Relaxed structures from a DFT study of these cases:
- an O vacancy with added 2 H near the interface of amorphous Al2O3 on amorphous InGaZn4O7
- an O vacancy near the interface of amorphous Al2O3 on amorphous InGaZn4O7

They can include metastable forms and reference structures, such as a clean host or a free molecule. Learned potentials proposed many of the starting structures, and made any amorphous part.

A periodic cell (Al52Ga11H2In11O154Zn44, charge +4), relaxed in r2SCAN:
274
Lattice="11 0 0 0 11 0 0 0 25.5228" pbc="T T T"
O 2.377 0.463 0.096
O 8.472 7.532 0.124
Zn 0.393 0.757 0.205
Al 3.779 1.474 0.17
Zn 4.05 4.375 0.272
Ga 6.834 0.598 0.487
In 7.234 5.779 0.577
O 7.159 9.793 0.613
O 3.399 8.933 0.737
Zn 5.305 8.875 0.663
Zn 10.313 6.951 0.893
O 3.481 5.917 1.188
Zn 8.809 2.369 1.431
O 1.158 4.261 1.645
O 6.161 7.291 1.602
O 10.569 1.586 1.758
O 4.226 1.983 1.785
O 7.923 4.154 1.942
O 0.908 7.502 2.018
O 7.132 1.408 2.119
In 7.971 8.47 2.138
In 5.94 3.179 2.466
Zn 1.848 5.853 2.464
O 9.157 6.681 2.518
Zn 2.388 8.86 2.518
Zn 4.634 6.609 2.596
Zn 0.67 2.898 2.927
O 1.814 10.687 2.918
Zn 10.87 0.015 2.95
O 9.684 9.431 3
Ga 3.206 0.935 3.065
O 4.966 4.854 3.354
Zn 10.677 7.747 3.6
O 3.835 8.008 3.633
In 8.963 4.955 3.697
O 7.078 9.556 3.653
O 4.598 0.007 3.8
Zn 6.523 0.6 3.871
O 2.344 2.378 3.857
O 10.483 3.665 4.276
O 5.843 2.463 4.428
O 2.119 5.555 4.407
Zn 5.36 9.004 4.463
Ga 8.762 9.976 4.648
In 3.433 3.871 4.75
O 10.391 0.169 4.875
O 1.025 8.389 4.882
Zn 5.789 5.743 4.955
O 9.986 6.37 5.138
Zn 2.72 7.369 5.134
O 7.628 5.037 5.303
Zn 1.091 10.306 5.386
O 7.77 0.346 5.452
O 6.431 7.405 5.587
Zn 4.429 0.569 5.679
In 0.482 4.925 5.679
O 9.002 8.671 5.907
Ga 8.197 6.907 6.028
Zn 9.453 1.336 6.144
O 4.729 4.597 6.13
O 2.574 0.305 6.153
In 6.584 3.221 6.246
O 5.062 9.748 6.231
O 1.877 3.631 6.618
In 10.829 7.95 6.675
O 3.363 7.705 6.893
Zn 1.625 1.682 7.009
Zn 6.68 10.739 6.967
O 5.504 1.44 7.062
O 8.327 2.475 7.193
Zn 5.466 8.131 7.294
Zn 3.036 9.63 7.332
O 0.913 9.544 7.391
O 0.637 6.165 7.474
O 10.825 1.494 7.625
O 8.786 6.887 7.827
Zn 4.723 5.058 8.033
O 6.302 3.996 8.237
Zn 2.403 6.834 8.282
O 6.79 9.486 8.41
Ga 1.989 3.881 8.497
Zn 4.294 1.224 8.572
Zn 9.805 2.892 8.587
O 5.628 6.699 8.561
Zn 0.143 10.821 8.597
Zn 7.064 2.333 8.842
O 2.63 2.179 8.882
Zn 7.321 5.6 8.925
O 3.913 10.329 8.919
Zn 10.229 5.746 8.985
O 3.137 5.147 9.144
In 8.387 8.478 9.313
O 0.42 4.022 9.408
O 8.809 4.446 9.386
O 9.625 10.133 9.654
O 5.747 1.333 9.946
O 2.192 7.791 9.885
Zn 5.694 10.171 10.015
O 8.643 2 10.085
O 1.243 0.01 10.213
Zn 5.511 7.24 10.414
O 10.269 7.163 10.368
O 7.487 7.021 10.503
In 2.87 9.611 10.64
Ga 8.595 0.31 10.744
In 2.176 1.743 10.978
Ga 8.424 3.629 11.127
Ga 0.95 7.281 11.105
Zn 3.414 5.106 11.201
O 4.738 8.813 11.223
O 7.292 10.132 11.155
O 6.593 3.835 11.293
Ga 5.414 2.405 11.391
Zn 0.401 4.331 11.382
Zn 10.942 10.197 11.387
O 3.724 3.183 11.581
O 3.449 0.294 11.795
O 9.616 4.854 11.866
O 4.877 6.104 11.939
Zn 8.854 6.853 11.869
O 1.636 5.76 12.017
O 0.628 2.561 12.144
O 0.967 8.803 12.128
O 9.633 0.239 12.275
Zn 6.374 5.198 12.715
O 8.382 2.536 12.877
Zn 4.659 7.804 12.962
Zn 7.626 9.726 12.978
O 5.59 1.518 13.102
Ga 10.094 1.877 13.147
Al 4.032 0.502 13.414
O 8.928 8.322 13.367
O 7.915 5.998 13.587
Zn 10.817 8.548 13.72
Zn 9.641 5.145 13.794
O 2.921 7.498 13.825
Zn 4.183 3.254 13.901
Al 1.928 6.036 13.961
O 6.242 8.374 14.014
Ga 7.034 2.326 14.114
Zn 1.443 2.616 14.176
O 2.587 4.38 14.197
O 0.148 6.599 14.228
O 3.101 1.654 14.253
O 6.075 3.966 14.261
O 4.098 9.96 14.331
O 0.127 1.117 14.403
O 10.411 3.582 14.467
Al 7.659 7.433 14.628
O 7.092 10.701 14.604
Al 2.757 8.859 14.918
O 1.12 9.522 14.877
Al 5.679 9.743 15.185
Al 0.251 10.894 15.573
O 7.795 1.898 15.806
Al 5.809 4.781 15.913
O 4.272 5.668 15.936
O 9.58 10.285 15.945
Al 8.042 0.163 15.988
O 1.796 5.969 15.995
O 6.74 6.436 15.979
Al 0.184 6.654 16.046
O 4.484 3.236 16.075
Al 2.904 4.37 16.078
O 8.861 7.606 16.062
Al 10.649 3.77 16.175
O 1.375 3.216 16.284
O 5.205 0.18 16.523
O 10.027 5.424 16.555
O 3.092 8.311 16.56
O 6.165 8.895 16.655
Al 8.264 5.881 16.847
O 7.356 4.296 16.879
Al 4.752 1.808 17.029
Al 9.635 8.871 17.011
O 0.721 0.49 17.089
O 0.242 8.123 17.074
Al 3.397 6.456 17.303
O 9.714 3.063 17.44
Al 1.499 1.925 17.506
Al 7.883 2.689 17.481
Al 6.249 7.482 17.721
O 7.592 10.916 17.703
Al 1.844 8.541 17.812
O 3.199 1.553 17.91
O 3.002 4.666 17.873
Al 5.933 10.218 17.905
O 6.092 2.41 18.144
O 4.906 6.545 18.382
O 7.701 6.597 18.398
O 2.34 7.078 18.611
O 9.393 9.41 18.683
O 2.249 9.955 18.735
O 0.974 2.846 18.942
Al 8.701 0.033 19.147
Al 3.31 0.293 19.128
O 8.716 1.785 19.111
O 5.868 8.813 19.056
Al 10.08 2.984 19.221
O 5.059 0.137 19.282
Al 2.324 4.062 19.317
Al 5.586 3.164 19.631
O 8.972 4.302 19.996
O 6.266 4.757 19.998
Al 7.987 5.808 19.987
O 0.709 8.289 20.044
O 3.79 3.207 20.088
Al 5.02 6.002 20.062
Al 10.009 8.576 20.093
O 1.108 5.152 20.154
O 10.866 0.051 20.274
Al 1.976 6.869 20.329
Al 1.346 9.952 20.349
O 9.207 7.098 20.428
Al 4.936 8.729 20.555
O 7.666 10.718 20.591
O 2.601 0.288 20.73
Al 6.034 0.362 20.804
O 3.473 5.708 20.793
O 3.208 8.41 20.927
O 5.742 2.087 21.098
O 10.564 2.854 21.072
O 5.699 7.234 21.197
Al 0.614 4.225 21.524
Al 10.737 1.181 21.596
O 9.633 9.253 21.703
O 5.21 10.068 21.715
Al 4.185 2.787 21.789
Al 8.77 4.127 21.803
O 8.009 5.701 21.913
O 1.707 6.676 22.229
Al 8.932 7.274 22.183
O 2.135 3.785 22.323
O 1.277 9.633 22.271
Al 8.325 10.34 22.273
Al 2.452 0.132 22.457
O 9.218 1.01 22.459
Al 3.197 5.455 22.613
O 10.311 4.59 22.739
Al 2.681 8.312 22.658
O 1.05 1.22 22.813
O 4.686 4.205 22.804
O 3.537 1.561 22.891
O 7.573 8.171 22.862
O 7.615 3.33 23.009
Al 5.911 7.358 23.028
O 6.847 0.29 23.066
O 4.062 7.05 23.284
O 10.357 7.513 23.307
Al 10.643 9.339 23.364
Al 7.947 1.638 23.486
O 3.383 9.963 23.549
Al 5.237 10.432 23.529
Al 2.073 2.495 23.587
H 10.26 5.056 23.616
Al 6.215 4.319 23.713
Al 0.836 6.666 23.84
O 8.995 9.928 23.975
O 6.462 6.013 24.1
H 10.74 3.008 24.157
O 5.813 8.849 24.243
O 2.228 5.383 24.329
O 1.849 8.056 24.349
Al 7.764 8.837 24.591
O 0.55 2.922 24.675
O 0.462 10.055 24.843
O 3.023 2.959 25.048
O 5.182 0.532 25.084
O 10.887 5.67 25.068
Al 2.244 9.736 25.083
O 8.136 1.656 25.211
Zn 3.357 7.085 25.214
O 5.93 3.963 25.514
Al 1.153 4.458 25.467

A periodic cell (Al52Ga11H2In11O154Zn44, charge +4), relaxed in r2SCAN:
274
Lattice="11 0 0 0 11 0 0 0 25.5228" pbc="T T T"
O 5.915 4.028 0.034
O 8.449 7.537 0.114
O 2.376 0.413 0.161
Zn 0.416 0.799 0.209
Al 3.779 1.419 0.208
Zn 3.981 4.317 0.353
Ga 6.831 0.579 0.494
In 7.287 5.77 0.574
Zn 5.246 8.819 0.633
O 7.142 9.778 0.603
O 3.345 8.883 0.747
Zn 10.332 7.04 0.919
O 3.433 5.894 1.197
Zn 8.804 2.362 1.427
O 6.141 7.261 1.56
O 1.237 4.191 1.664
O 10.563 1.588 1.77
O 4.22 1.983 1.809
O 7.931 4.141 1.946
O 7.127 1.4 2.121
O 0.909 7.512 2.085
In 7.936 8.468 2.136
In 5.947 3.18 2.48
Zn 1.811 5.833 2.482
O 9.113 6.691 2.518
Zn 2.383 8.861 2.543
Zn 4.614 6.603 2.571
Zn 10.854 0.007 2.942
Zn 0.664 2.879 2.956
O 9.667 9.427 2.996
O 1.804 10.68 2.997
Ga 3.199 0.933 3.095
O 4.958 4.855 3.352
Zn 10.653 7.752 3.632
O 3.843 7.996 3.641
In 8.96 4.962 3.697
O 7.067 9.554 3.659
O 4.596 0.005 3.814
Zn 6.518 0.598 3.876
O 2.339 2.369 3.896
O 10.478 3.673 4.286
O 5.846 2.462 4.436
O 2.11 5.555 4.423
Zn 5.352 9.002 4.473
Ga 8.756 9.977 4.648
In 3.429 3.878 4.756
O 10.385 0.168 4.875
Zn 5.783 5.751 4.948
O 1.022 8.39 4.905
O 9.98 6.375 5.137
Zn 2.717 7.368 5.139
O 7.623 5.041 5.303
Zn 1.11 10.317 5.354
O 7.766 0.346 5.455
O 6.427 7.408 5.594
Zn 4.431 0.572 5.693
In 0.475 4.931 5.691
O 9 8.673 5.908
Ga 8.193 6.912 6.03
Zn 9.45 1.336 6.143
O 4.729 4.604 6.131
O 2.577 0.31 6.165
In 6.585 3.231 6.248
O 5.062 9.751 6.24
O 1.873 3.638 6.629
In 10.828 7.968 6.689
O 3.361 7.709 6.898
Zn 1.62 1.689 7.004
Zn 6.681 10.74 6.971
O 5.509 1.445 7.074
O 8.326 2.478 7.193
Zn 5.458 8.133 7.299
Zn 3.023 9.634 7.34
O 0.914 9.557 7.401
O 0.629 6.175 7.48
O 10.822 1.504 7.626
O 8.783 6.892 7.83
Zn 4.721 5.062 8.033
O 6.301 4.001 8.241
Zn 2.401 6.836 8.285
O 6.788 9.492 8.418
Ga 1.988 3.883 8.504
Zn 4.289 1.227 8.575
Zn 9.8 2.9 8.585
O 5.624 6.703 8.567
Zn 0.141 10.834 8.599
Zn 7.056 2.331 8.837
O 2.629 2.183 8.891
Zn 7.316 5.605 8.927
O 3.91 10.333 8.926
Zn 10.227 5.752 8.987
O 3.136 5.151 9.149
In 8.384 8.482 9.312
O 0.417 4.029 9.411
O 8.807 4.454 9.386
O 9.621 10.139 9.656
O 2.192 7.796 9.887
O 5.742 1.339 9.951
Zn 5.69 10.176 10.019
O 8.639 2.006 10.084
O 1.239 0.018 10.218
Zn 5.509 7.248 10.418
O 10.268 7.168 10.372
O 7.485 7.028 10.505
In 2.866 9.617 10.645
Ga 8.589 0.316 10.741
In 2.175 1.749 10.983
Ga 8.422 3.634 11.124
Ga 0.95 7.287 11.106
Zn 3.418 5.114 11.2
O 4.734 8.819 11.229
O 7.284 10.146 11.164
O 6.592 3.842 11.295
Ga 5.413 2.412 11.393
Zn 0.401 4.338 11.381
Zn 10.935 10.2 11.384
O 3.724 3.191 11.589
O 3.442 0.298 11.806
O 9.615 4.856 11.866
O 4.878 6.112 11.947
Zn 8.854 6.86 11.866
O 1.639 5.766 12.018
O 0.624 2.567 12.146
O 0.965 8.81 12.128
O 9.626 0.241 12.276
Zn 6.375 5.202 12.716
O 8.379 2.541 12.881
Zn 4.665 7.816 12.967
Zn 7.631 9.761 12.989
O 5.584 1.528 13.106
Ga 10.091 1.879 13.144
Al 4.028 0.513 13.422
O 8.922 8.339 13.36
O 7.918 6.009 13.582
Zn 10.813 8.556 13.714
Zn 9.642 5.146 13.791
O 2.923 7.511 13.823
Zn 4.184 3.26 13.896
Al 1.93 6.046 13.956
O 6.24 8.403 14.023
Ga 7.033 2.325 14.12
Zn 1.437 2.625 14.175
O 2.582 4.384 14.197
O 0.148 6.607 14.218
O 3.096 1.667 14.259
O 6.077 3.97 14.263
O 0.129 1.121 14.398
O 4.099 9.979 14.351
O 10.411 3.585 14.475
Al 7.659 7.452 14.609
O 7.086 10.738 14.614
Al 2.759 8.869 14.918
O 1.117 9.526 14.882
Al 5.682 9.768 15.202
Al 0.243 10.899 15.568
O 7.809 1.918 15.815
Al 5.807 4.789 15.908
O 4.272 5.678 15.92
O 9.569 10.292 15.931
Al 8.038 0.182 16.007
O 1.796 5.981 15.987
O 6.734 6.452 15.959
Al 0.185 6.663 16.034
O 8.871 7.61 16.037
O 4.49 3.243 16.083
Al 2.903 4.376 16.065
Al 10.646 3.778 16.182
O 1.368 3.22 16.303
O 10.027 5.434 16.543
O 5.214 0.199 16.554
O 3.101 8.321 16.559
O 6.213 8.931 16.669
Al 8.266 5.897 16.805
O 7.359 4.313 16.877
Al 9.634 8.878 16.991
O 0.69 0.493 17.093
Al 4.753 1.829 17.06
O 0.241 8.125 17.075
Al 3.407 6.459 17.297
Al 1.48 1.918 17.516
Al 7.887 2.704 17.488
O 9.717 3.095 17.468
Al 6.248 7.496 17.709
O 7.608 10.969 17.733
O 3.008 4.676 17.848
Al 1.847 8.544 17.809
O 3.185 1.558 17.921
Al 5.953 10.245 17.936
O 6.105 2.443 18.167
O 4.932 6.521 18.373
O 7.714 6.611 18.358
O 2.376 7.098 18.616
O 9.382 9.422 18.658
O 2.224 9.962 18.738
O 0.97 2.82 18.982
Al 3.299 0.292 19.139
O 5.829 8.816 19.059
Al 8.745 0.071 19.179
O 8.721 1.832 19.152
O 5.052 0.158 19.308
Al 10.082 3.019 19.25
Al 2.356 4.035 19.277
Al 5.638 3.186 19.673
Al 7.991 5.781 19.908
O 6.332 4.803 20.037
O 0.682 8.283 20.026
Al 9.978 8.541 20.035
O 3.835 3.231 20.051
O 9.043 4.367 20.062
O 1.179 5.14 20.09
Al 5.04 6.024 20.07
O 10.804 0.086 20.269
Al 2.005 6.861 20.327
Al 1.294 9.962 20.343
O 9.125 7.093 20.414
Al 4.905 8.746 20.573
O 7.661 10.746 20.591
O 2.549 0.292 20.724
Al 6.032 0.39 20.84
O 3.515 5.717 20.819
O 3.182 8.407 20.962
O 5.742 2.115 21.129
O 10.553 2.905 21.174
O 5.695 7.256 21.218
Al 0.731 4.255 21.501
Al 10.745 1.198 21.624
O 9.575 9.218 21.65
O 5.186 10.085 21.724
Al 4.125 2.8 21.78
Al 9.101 4.182 21.901
O 8.18 5.739 22.066
O 2.255 3.705 22.247
O 1.69 6.642 22.194
Al 8.965 7.448 22.157
O 1.217 9.647 22.265
Al 8.33 10.371 22.265
Al 2.444 0.11 22.457
O 9.228 1.008 22.471
Al 3.211 5.448 22.634
O 10.615 4.888 22.681
Al 2.586 8.259 22.689
O 1.061 1.222 22.832
O 4.699 4.175 22.82
H 7.536 5.77 22.835
O 3.561 1.508 22.869
O 7.525 8.158 22.875
O 7.728 3.396 23.04
O 6.836 0.322 23.052
Al 5.826 7.396 23.053
O 4.028 7.01 23.329
O 10.302 7.56 23.321
Al 10.676 9.325 23.429
Al 7.958 1.668 23.478
Al 5.197 10.456 23.531
Al 2.107 2.491 23.596
Al 0.543 6.348 23.646
O 3.341 9.94 23.561
Al 6.186 4.222 23.766
O 6.548 5.946 23.944
O 8.989 9.918 23.948
H 10.789 3.11 24.125
O 5.773 8.858 24.239
O 2.144 5.287 24.28
O 1.732 8.02 24.312
Al 7.748 8.843 24.585
O 0.565 2.934 24.675
O 0.435 10.075 24.891
O 3.105 2.887 25.021
O 5.178 0.507 25.101
Al 2.204 9.687 25.091
O 8.104 1.661 25.209
O 10.854 5.706 25.223
Zn 3.107 7.013 25.226
Al 1.068 4.486 25.507

A periodic cell (Al52Ga11H2In11O154Zn44, charge +4), relaxed in r2SCAN:
274
Lattice="11 0 0 0 11 0 0 0 25.5228" pbc="T T T"
Al 1.174 4.495 0.012
Zn 4.146 4.47 0.144
O 8.342 7.434 0.064
Zn 0.386 0.81 0.218
Al 3.772 1.478 0.191
Ga 6.841 0.619 0.434
O 5.936 4.276 0.631
O 7.131 9.8 0.604
Zn 5.214 8.863 0.66
O 3.304 8.952 0.743
Zn 10.268 6.957 0.928
In 7.355 5.738 1.006
O 3.341 5.9 1.177
Zn 8.797 2.323 1.441
O 6.081 7.368 1.647
O 1.138 4.194 1.71
O 10.552 1.555 1.787
O 4.19 1.905 1.824
O 7.103 1.374 2.087
O 0.823 7.483 2.113
O 8.075 3.991 2.169
In 7.892 8.52 2.152
O 8.9 6.589 2.447
In 5.906 3.199 2.475
Zn 1.774 5.817 2.508
Zn 2.344 8.846 2.535
Zn 4.548 6.58 2.554
O 1.79 10.685 2.904
Zn 10.847 10.971 2.942
Zn 0.647 2.859 3.002
O 9.647 9.384 3.018
Ga 3.185 0.919 3.097
O 4.931 4.905 3.442
O 3.798 8.007 3.631
Zn 10.661 7.771 3.68
O 7.051 9.587 3.696
Zn 6.499 0.614 3.847
In 8.998 4.899 3.812
O 4.576 10.991 3.84
O 2.336 2.353 3.933
O 5.805 2.472 4.437
O 10.508 3.601 4.428
O 2.111 5.563 4.443
Zn 5.301 9.029 4.462
Ga 8.732 9.993 4.666
In 3.448 3.881 4.751
O 10.371 0.164 4.868
O 1.024 8.417 4.944
Zn 5.759 5.787 4.99
O 10.005 6.391 5.081
Zn 2.714 7.38 5.145
O 7.625 5.087 5.383
Zn 1.074 10.33 5.415
O 7.759 0.38 5.458
O 6.41 7.444 5.609
Zn 4.425 0.598 5.695
In 0.508 4.945 5.721
O 8.998 8.673 5.904
Ga 8.168 6.933 6.041
Zn 9.449 1.393 6.099
O 2.567 0.317 6.176
O 4.724 4.597 6.17
In 6.558 3.251 6.254
O 5.035 9.764 6.254
O 1.901 3.654 6.658
In 10.813 7.981 6.721
O 3.356 7.711 6.907
Zn 1.613 1.721 6.97
Zn 6.671 10.745 6.955
O 5.505 1.456 7.085
O 8.316 2.505 7.179
Zn 5.449 8.143 7.301
Zn 3.035 9.642 7.332
O 0.906 9.568 7.428
O 0.621 6.186 7.493
O 10.817 1.525 7.603
O 8.804 6.918 7.829
Zn 4.712 5.056 8.058
O 6.289 3.993 8.274
Zn 2.403 6.838 8.289
O 6.783 9.499 8.409
Ga 1.99 3.881 8.525
Zn 4.278 1.228 8.574
Zn 9.787 2.914 8.564
O 5.623 6.705 8.566
Zn 0.132 10.871 8.595
Zn 7.05 2.309 8.814
O 2.629 2.186 8.913
Zn 7.303 5.602 8.931
O 3.903 10.337 8.932
Zn 10.22 5.759 8.991
O 3.127 5.157 9.172
In 8.372 8.493 9.315
O 0.409 4.03 9.416
O 8.804 4.464 9.378
O 9.616 10.149 9.648
O 2.196 7.789 9.896
O 5.739 1.333 9.95
Zn 5.679 10.178 10.006
O 8.633 2.009 10.072
O 1.228 0.021 10.217
O 10.257 7.177 10.374
Zn 5.496 7.257 10.41
O 7.475 7.032 10.506
In 2.855 9.62 10.64
Ga 8.583 0.323 10.736
In 2.168 1.746 10.981
Ga 8.412 3.636 11.106
Ga 0.941 7.285 11.101
O 7.284 10.135 11.141
Zn 3.401 5.119 11.204
O 4.727 8.826 11.229
O 6.586 3.848 11.294
Ga 5.411 2.418 11.377
Zn 0.385 4.331 11.38
Zn 10.919 10.192 11.365
O 3.723 3.195 11.609
O 3.432 0.3 11.803
O 9.6 4.862 11.855
O 4.867 6.114 11.935
Zn 8.844 6.857 11.86
O 1.614 5.763 12.019
O 0.619 2.56 12.148
O 0.949 8.809 12.119
O 9.62 0.241 12.271
Zn 6.374 5.223 12.7
O 8.371 2.543 12.864
Zn 4.636 7.808 12.956
Zn 7.595 9.732 12.961
O 5.576 1.53 13.093
Ga 10.078 1.878 13.137
Al 4.023 0.509 13.415
O 8.901 8.335 13.367
O 7.911 6.006 13.599
Zn 10.793 8.54 13.695
Zn 4.167 3.269 13.839
Zn 9.637 5.159 13.777
O 2.897 7.5 13.81
Al 1.904 6.041 13.947
O 6.223 8.367 14.01
Ga 7.013 2.352 14.087
Zn 1.435 2.607 14.146
O 6.065 3.99 14.238
O 2.566 4.382 14.173
O 0.127 6.604 14.232
O 3.098 1.661 14.264
O 4.077 9.959 14.32
O 0.089 1.134 14.424
O 10.412 3.599 14.439
Al 7.662 7.456 14.616
O 7.056 10.699 14.588
O 1.089 9.507 14.844
Al 2.732 8.86 14.903
Al 5.654 9.732 15.171
Al 0.223 10.869 15.545
O 7.736 1.902 15.786
Al 5.796 4.793 15.888
O 4.263 5.683 15.877
O 9.545 10.296 15.947
Al 8.003 0.168 15.962
O 4.494 3.25 16.043
Al 2.901 4.366 16.027
O 1.783 5.969 15.98
O 6.74 6.459 15.984
Al 10.653 3.76 16.143
Al 0.175 6.67 16.052
O 8.886 7.606 16.062
O 1.373 3.189 16.259
O 5.146 0.175 16.521
O 3.082 8.312 16.541
O 10.04 5.41 16.575
O 6.176 8.907 16.642
Al 8.278 5.885 16.803
O 7.358 4.313 16.856
Al 4.746 1.824 16.996
Al 9.643 8.89 17.031
O 0.782 0.389 17.058
O 0.251 8.138 17.093
Al 3.397 6.448 17.259
Al 1.506 1.857 17.437
Al 7.862 2.704 17.446
O 9.708 2.99 17.364
Al 6.247 7.468 17.679
O 7.5 10.964 17.672
O 3.006 4.657 17.81
Al 1.865 8.566 17.837
O 3.207 1.576 17.899
Al 5.861 10.216 17.898
O 6.068 2.457 18.143
O 4.98 6.414 18.323
O 7.739 6.611 18.376
O 2.413 7.091 18.602
O 9.373 9.526 18.666
O 2.388 9.958 18.753
O 0.959 2.761 18.885
O 5.76 8.78 19.007
Al 8.544 0.075 19.099
O 8.707 1.818 19.122
Al 10.117 2.969 19.139
Al 3.345 0.361 19.166
Al 2.316 3.978 19.2
O 5.09 0.151 19.33
Al 5.496 3.084 19.663
O 9.212 4.43 19.831
Al 8.413 5.998 19.861
O 3.716 3.154 20.04
Al 5.016 6.01 20.03
O 0.766 8.3 19.976
O 1.182 5.075 20.062
Al 10.158 8.943 20.14
O 6.139 4.639 20.338
Al 1.957 6.812 20.292
O 10.967 10.873 20.35
O 9.362 7.345 20.388
Al 1.602 9.822 20.425
Al 4.862 8.768 20.53
O 7.654 10.734 20.606
O 2.666 0.297 20.783
O 3.477 5.772 20.771
Al 6.028 0.369 20.922
O 3.13 8.515 20.951
O 5.642 2.078 21.137
O 10.574 2.848 21.076
O 5.64 7.267 21.166
Al 0.773 4.18 21.483
Al 10.764 1.122 21.591
Al 9.195 4.197 21.681
O 8.102 5.711 21.698
Al 4.044 2.822 21.809
O 9.597 9.305 21.796
O 5.213 10.019 21.752
Al 8.968 7.462 22.114
Al 6.513 4.658 22.233
O 1.679 6.666 22.164
O 2.276 3.677 22.271
O 1.258 9.631 22.324
Al 8.323 10.431 22.332
Al 2.446 0.138 22.516
O 9.245 1.013 22.476
O 7.816 3.393 22.585
O 4.753 4.28 22.623
O 10.618 4.887 22.585
Al 3.236 5.482 22.596
Al 2.573 8.27 22.706
O 1.054 1.242 22.819
O 7.518 8.111 22.872
O 6.802 0.398 22.98
O 3.56 1.532 22.951
Al 5.777 7.492 22.979
O 4.01 7.074 23.288
O 10.269 7.532 23.33
Al 7.922 1.792 23.372
Al 10.621 9.318 23.472
Al 5.176 10.48 23.548
Al 0.556 6.35 23.628
O 3.358 9.943 23.573
Al 2.094 2.48 23.664
O 6.456 5.881 23.665
H 7.379 6.133 23.814
O 8.915 9.925 24.023
H 10.799 3.183 24.154
O 2.187 5.314 24.234
O 5.776 8.878 24.242
O 1.71 8.03 24.317
Al 7.699 8.811 24.607
O 0.579 2.971 24.687
O 0.392 10.07 24.923
O 5.166 0.527 25.091
O 8.034 1.788 25.118
O 3.108 2.999 25.064
Al 2.176 9.726 25.069
O 10.929 5.702 25.213
Zn 3.066 7.059 25.248
O 2.339 0.517 25.492
